Relaxed structures from a DFT study of SiBr4 adsorbed on bare Mo(110)

They can include metastable forms and reference structures, such as a clean host or a free molecule. Learned potentials proposed many of the starting structures, and made any amorphous part.

A slab (Br4Mo64Si), relaxed in r2SCAN+rVV10 with the first 32 atoms held:
69
Lattice="10.8912 0 0 -3.6304 10.2683 0 0 0 28" pbc="T T F"
Mo 0.908 1.284 5
Mo 3.63 1.284 5
Mo 6.353 1.284 5
Mo 9.076 1.284 5
Mo 0 3.851 5
Mo 2.723 3.851 5
Mo 5.446 3.851 5
Mo 8.168 3.851 5
Mo -0.908 6.418 5
Mo 1.815 6.418 5
Mo 4.538 6.418 5
Mo 7.261 6.418 5
Mo -1.815 8.985 5
Mo 0.908 8.985 5
Mo 3.63 8.985 5
Mo 6.353 8.985 5
Mo 0 0 7.223
Mo 2.723 0 7.223
Mo 5.446 0 7.223
Mo 8.168 0 7.223
Mo -0.908 2.567 7.223
Mo 1.815 2.567 7.223
Mo 4.538 2.567 7.223
Mo 7.261 2.567 7.223
Mo -1.815 5.134 7.223
Mo 0.908 5.134 7.223
Mo 3.63 5.134 7.223
Mo 6.353 5.134 7.223
Mo -2.723 7.701 7.223
Mo 0 7.701 7.223
Mo 2.723 7.701 7.223
Mo 5.446 7.701 7.223
Mo 0.897 1.289 9.435
Mo 6.331 1.27 9.423
Mo 2.745 3.865 9.435
Mo -0.908 6.444 9.435
Mo 1.82 6.422 9.444
Mo 4.543 6.43 9.437
Mo 3.624 8.984 9.447
Mo 6.341 8.952 9.413
Mo 3.619 1.305 9.473
Mo 9.054 1.293 9.454
Mo 0.004 3.85 9.465
Mo 5.45 3.849 9.475
Mo 8.182 3.84 9.459
Mo 7.255 6.405 9.452
Mo -1.813 8.984 9.481
Mo 0.891 9.002 9.47
Mo 7.177 10.245 11.548
Mo 5.432 0.005 11.576
Mo 8.146 0.008 11.572
Mo 4.632 2.516 11.625
Mo 7.257 2.561 11.613
Mo -1.801 5.124 11.585
Mo 0.851 5.182 11.566
Mo 3.606 5.16 11.6
Mo 6.317 5.18 11.574
Mo 0.063 7.671 11.612
Mo 2.716 7.691 11.578
Mo 5.459 7.713 11.568
Mo 8.147 7.726 11.637
Mo 2.636 0.012 11.719
Mo -0.844 2.54 11.748
Mo 1.843 2.617 11.677
Si 0.74 1.278 13.417
Br 3.389 3.577 13.693
Br 8.516 3.603 13.713
Br -1.18 8.386 13.757
Br 0.87 1.271 15.643

A slab (Br4Mo64Si), relaxed in r2SCAN+rVV10 with the first 32 atoms held:
69
Lattice="10.8912 0 0 -3.6304 10.2683 0 0 0 28" pbc="T T F"
Mo 0.908 1.284 5
Mo 3.63 1.284 5
Mo 6.353 1.284 5
Mo 9.076 1.284 5
Mo 0 3.851 5
Mo 2.723 3.851 5
Mo 5.446 3.851 5
Mo 8.168 3.851 5
Mo -0.908 6.418 5
Mo 1.815 6.418 5
Mo 4.538 6.418 5
Mo 7.261 6.418 5
Mo -1.815 8.985 5
Mo 0.908 8.985 5
Mo 3.63 8.985 5
Mo 6.353 8.985 5
Mo 0 0 7.223
Mo 2.723 0 7.223
Mo 5.446 0 7.223
Mo 8.168 0 7.223
Mo -0.908 2.567 7.223
Mo 1.815 2.567 7.223
Mo 4.538 2.567 7.223
Mo 7.261 2.567 7.223
Mo -1.815 5.134 7.223
Mo 0.908 5.134 7.223
Mo 3.63 5.134 7.223
Mo 6.353 5.134 7.223
Mo -2.723 7.701 7.223
Mo 0 7.701 7.223
Mo 2.723 7.701 7.223
Mo 5.446 7.701 7.223
Mo 0.913 1.296 9.436
Mo 6.353 1.31 9.435
Mo 9.081 1.288 9.444
Mo -0.007 3.85 9.447
Mo 2.711 3.818 9.413
Mo -0.93 6.405 9.423
Mo 4.528 6.423 9.435
Mo 6.376 8.999 9.435
Mo 3.625 1.271 9.452
Mo 5.448 3.85 9.482
Mo 8.152 3.868 9.47
Mo 1.794 6.427 9.455
Mo 7.25 6.439 9.473
Mo -1.81 8.983 9.474
Mo 0.922 8.974 9.458
Mo 3.635 8.984 9.465
Mo 3.547 5.11 11.548
Mo 2.688 0.046 11.574
Mo 8.113 0.048 11.567
Mo 10.869 0.027 11.6
Mo 7.326 2.538 11.612
Mo 1.83 2.579 11.568
Mo 4.518 2.592 11.637
Mo 9.978 2.557 11.578
Mo 0.887 5.142 11.572
Mo 9.064 5.14 11.577
Mo -2.628 7.65 11.625
Mo -0.003 7.697 11.613
Mo 1.831 10.257 11.585
Mo 6.268 5.146 11.72
Mo 2.788 7.673 11.747
Mo 5.473 7.751 11.676
Si 4.37 6.412 13.417
Br 1.262 8.735 13.714
Br 7.016 8.713 13.693
Br 6.081 3.252 13.757
Br 4.497 6.419 15.643

A slab (Br4Mo64Si), relaxed in r2SCAN+rVV10 with the first 32 atoms held:
69
Lattice="10.8912 0 0 -3.6304 10.2683 0 0 0 28" pbc="T T F"
Mo 0.908 1.284 5
Mo 3.63 1.284 5
Mo 6.353 1.284 5
Mo 9.076 1.284 5
Mo 0 3.851 5
Mo 2.723 3.851 5
Mo 5.446 3.851 5
Mo 8.168 3.851 5
Mo -0.908 6.418 5
Mo 1.815 6.418 5
Mo 4.538 6.418 5
Mo 7.261 6.418 5
Mo -1.815 8.985 5
Mo 0.908 8.985 5
Mo 3.63 8.985 5
Mo 6.353 8.985 5
Mo 0 0 7.223
Mo 2.723 0 7.223
Mo 5.446 0 7.223
Mo 8.168 0 7.223
Mo -0.908 2.567 7.223
Mo 1.815 2.567 7.223
Mo 4.538 2.567 7.223
Mo 7.261 2.567 7.223
Mo -1.815 5.134 7.223
Mo 0.908 5.134 7.223
Mo 3.63 5.134 7.223
Mo 6.353 5.134 7.223
Mo -2.723 7.701 7.223
Mo 0 7.701 7.223
Mo 2.723 7.701 7.223
Mo 5.446 7.701 7.223
Mo 3.624 1.265 9.412
Mo 9.057 1.296 9.42
Mo -0.011 3.825 9.431
Mo 1.804 6.426 9.428
Mo 7.277 6.43 9.412
Mo -1.794 8.97 9.442
Mo 3.651 9.004 9.431
Mo 0.903 1.277 9.464
Mo 6.345 1.298 9.461
Mo 2.719 3.852 9.483
Mo 5.429 3.862 9.462
Mo 8.151 3.854 9.461
Mo -0.902 6.402 9.463
Mo 4.535 6.421 9.483
Mo 0.924 8.984 9.463
Mo 6.358 8.991 9.464
Mo -3.599 10.246 11.548
Mo 8.136 0.032 11.582
Mo 5.372 0.063 11.579
Mo 1.887 2.484 11.608
Mo 7.331 2.517 11.608
Mo 4.514 2.572 11.625
Mo 9.942 2.586 11.582
Mo 6.34 5.155 11.626
Mo 8.992 5.181 11.579
Mo -2.695 7.696 11.585
Mo 5.548 7.661 11.608
Mo -0.893 10.244 11.585
Mo 0.855 5.056 11.666
Mo 3.539 5.199 11.676
Mo 0.014 7.691 11.683
Mo 2.778 7.776 11.666
Si 1.618 6.557 13.417
Br 0.493 3.276 13.689
Br 5 4.166 13.699
Br 4.336 8.711 13.689
Br 1.803 6.425 15.634

A slab (Br4Mo64Si), relaxed in r2SCAN+rVV10 with the first 32 atoms held:
69
Lattice="10.8912 0 0 -3.6304 10.2683 0 0 0 28" pbc="T T F"
Mo 0.908 1.284 5
Mo 3.63 1.284 5
Mo 6.353 1.284 5
Mo 9.076 1.284 5
Mo 0 3.851 5
Mo 2.723 3.851 5
Mo 5.446 3.851 5
Mo 8.168 3.851 5
Mo -0.908 6.418 5
Mo 1.815 6.418 5
Mo 4.538 6.418 5
Mo 7.261 6.418 5
Mo -1.815 8.985 5
Mo 0.908 8.985 5
Mo 3.63 8.985 5
Mo 6.353 8.985 5
Mo 0 0 7.223
Mo 2.723 0 7.223
Mo 5.446 0 7.223
Mo 8.168 0 7.223
Mo -0.908 2.567 7.223
Mo 1.815 2.567 7.223
Mo 4.538 2.567 7.223
Mo 7.261 2.567 7.223
Mo -1.815 5.134 7.223
Mo 0.908 5.134 7.223
Mo 3.63 5.134 7.223
Mo 6.353 5.134 7.223
Mo -2.723 7.701 7.223
Mo 0 7.701 7.223
Mo 2.723 7.701 7.223
Mo 5.446 7.701 7.223
Mo 3.627 1.258 9.427
Mo 9.069 1.306 9.436
Mo -0.026 3.828 9.411
Mo 1.809 6.419 9.434
Mo 7.281 6.426 9.431
Mo 3.643 9.005 9.435
Mo 6.352 8.994 9.45
Mo 0.906 1.276 9.451
Mo 6.346 1.293 9.468
Mo 2.74 3.835 9.457
Mo 8.154 3.846 9.453
Mo 5.436 3.862 9.462
Mo -0.913 6.416 9.478
Mo 4.533 6.428 9.469
Mo -1.794 8.968 9.464
Mo 0.93 8.982 9.47
Mo 0.91 5.045 11.545
Mo 0.028 0.001 11.563
Mo 8.141 0.038 11.591
Mo 5.364 0.053 11.599
Mo 7.311 2.511 11.608
Mo -0.915 2.595 11.565
Mo 1.822 2.553 11.574
Mo 4.528 2.559 11.618
Mo -1.788 5.128 11.636
Mo 6.327 5.149 11.579
Mo 5.533 7.667 11.604
Mo 8.118 7.762 11.604
Mo -0.893 10.263 11.581
Mo 3.556 5.162 11.71
Mo 2.752 7.75 11.679
Mo 0.066 7.653 11.759
Si 1.777 6.31 13.411
Br 5.066 4.133 13.705
Br 4.283 8.724 13.68
Br -1.707 6.83 13.756
Br 1.871 6.333 15.639

A slab (Br4Mo64Si), relaxed in rev-vdW-DF2 with the first 32 atoms held:
69
Lattice="10.9054 0 0 -3.6351 10.2817 0 0 0 28.0364" pbc="T T F"
Mo 0.909 1.286 5.007
Mo 3.635 1.286 5.007
Mo 6.361 1.286 5.007
Mo 9.088 1.286 5.007
Mo 0 3.856 5.007
Mo 2.727 3.856 5.007
Mo 5.453 3.856 5.007
Mo 8.179 3.856 5.007
Mo -0.909 6.426 5.007
Mo 1.817 6.426 5.007
Mo 4.544 6.426 5.007
Mo 7.27 6.426 5.007
Mo -1.817 8.997 5.007
Mo 0.909 8.997 5.007
Mo 3.635 8.997 5.007
Mo 6.361 8.997 5.007
Mo 0 0 7.232
Mo 2.727 0 7.232
Mo 5.453 0 7.232
Mo 8.179 0 7.232
Mo -0.909 2.57 7.232
Mo 1.817 2.57 7.232
Mo 4.544 2.57 7.232
Mo 7.27 2.57 7.232
Mo -1.817 5.141 7.232
Mo 0.909 5.141 7.232
Mo 3.635 5.141 7.232
Mo 6.361 5.141 7.232
Mo -2.727 7.711 7.232
Mo 0 7.711 7.232
Mo 2.727 7.711 7.232
Mo 5.453 7.711 7.232
Mo 3.634 1.284 9.443
Mo 2.724 3.843 9.445
Mo 8.175 3.841 9.448
Mo 5.463 3.885 9.43
Mo -1.834 8.972 9.427
Mo 0.911 9.01 9.445
Mo 0.9 1.286 9.475
Mo 6.362 1.282 9.466
Mo 9.091 1.284 9.474
Mo 0.01 3.869 9.469
Mo -0.9 6.419 9.468
Mo 1.819 6.427 9.486
Mo 4.536 6.432 9.471
Mo 7.273 6.426 9.466
Mo 3.613 8.994 9.472
Mo 6.364 9.01 9.459
Mo 8.131 0.053 11.609
Mo 4.577 2.638 11.584
Mo 7.229 2.602 11.609
Mo 9.996 2.558 11.608
Mo 0.986 5.079 11.626
Mo 6.438 5.11 11.59
Mo 3.633 5.153 11.637
Mo 9.077 5.15 11.636
Mo -0.016 7.705 11.624
Mo 5.466 7.671 11.619
Mo 8.097 7.741 11.595
Mo 2.653 7.785 11.627
Mo -3.595 10.236 11.647
Mo -0.948 10.217 11.578
Mo 5.441 0.029 11.694
Mo 1.852 2.563 11.668
Si 3.639 1.276 13.4
Br 9.612 0.919 13.731
Br -0.349 6.024 13.723
Br 3.973 6.842 13.726
Br 3.587 1.31 15.651

A slab (Br4Mo64Si), relaxed in vdW-DF2 with the first 32 atoms held:
69
Lattice="11.1831 0 0 -3.7277 10.5435 0 0 0 28.7504" pbc="T T F"
Mo 0.932 1.318 5.134
Mo 3.727 1.318 5.134
Mo 6.523 1.318 5.134
Mo 9.319 1.318 5.134
Mo 0 3.954 5.134
Mo 2.796 3.954 5.134
Mo 5.592 3.954 5.134
Mo 8.387 3.954 5.134
Mo -0.932 6.59 5.134
Mo 1.864 6.59 5.134
Mo 4.66 6.59 5.134
Mo 7.456 6.59 5.134
Mo -1.864 9.226 5.134
Mo 0.932 9.226 5.134
Mo 3.727 9.226 5.134
Mo 6.523 9.226 5.134
Mo 0 0 7.417
Mo 2.796 0 7.417
Mo 5.592 0 7.417
Mo 8.387 0 7.417
Mo -0.932 2.636 7.417
Mo 1.864 2.636 7.417
Mo 4.66 2.636 7.417
Mo 7.456 2.636 7.417
Mo -1.864 5.272 7.417
Mo 0.932 5.272 7.417
Mo 3.727 5.272 7.417
Mo 6.523 5.272 7.417
Mo -2.796 7.907 7.417
Mo 0 7.907 7.417
Mo 2.796 7.907 7.417
Mo 5.592 7.907 7.417
Mo 0.927 1.315 9.72
Mo 3.728 1.316 9.687
Mo 6.521 1.317 9.708
Mo 9.325 1.316 9.726
Mo 2.797 3.941 9.69
Mo 8.385 3.942 9.691
Mo 0.01 3.964 9.72
Mo 5.602 3.987 9.667
Mo -0.922 6.581 9.72
Mo 1.867 6.59 9.733
Mo 4.651 6.596 9.723
Mo 7.461 6.589 9.705
Mo -1.882 9.2 9.663
Mo 0.929 9.237 9.693
Mo 3.704 9.229 9.726
Mo 6.524 9.237 9.706
Mo 8.325 0.067 11.909
Mo 10.25 2.623 11.903
Mo 4.694 2.712 11.889
Mo 7.41 2.668 11.895
Mo 1.027 5.193 11.923
Mo 6.613 5.237 11.88
Mo 3.729 5.278 11.937
Mo 9.295 5.28 11.938
Mo -0.022 7.91 11.919
Mo 5.617 7.856 11.914
Mo 8.297 7.94 11.884
Mo 2.712 7.996 11.924
Mo -3.673 10.489 11.944
Mo -0.971 10.471 11.88
Mo 5.593 0.028 11.992
Mo 1.897 2.635 11.96
Si 3.724 1.312 13.715
Br 9.916 0.898 14.144
Br -0.323 6.14 14.125
Br 4.046 7.045 14.13
Br 3.668 1.347 16.014
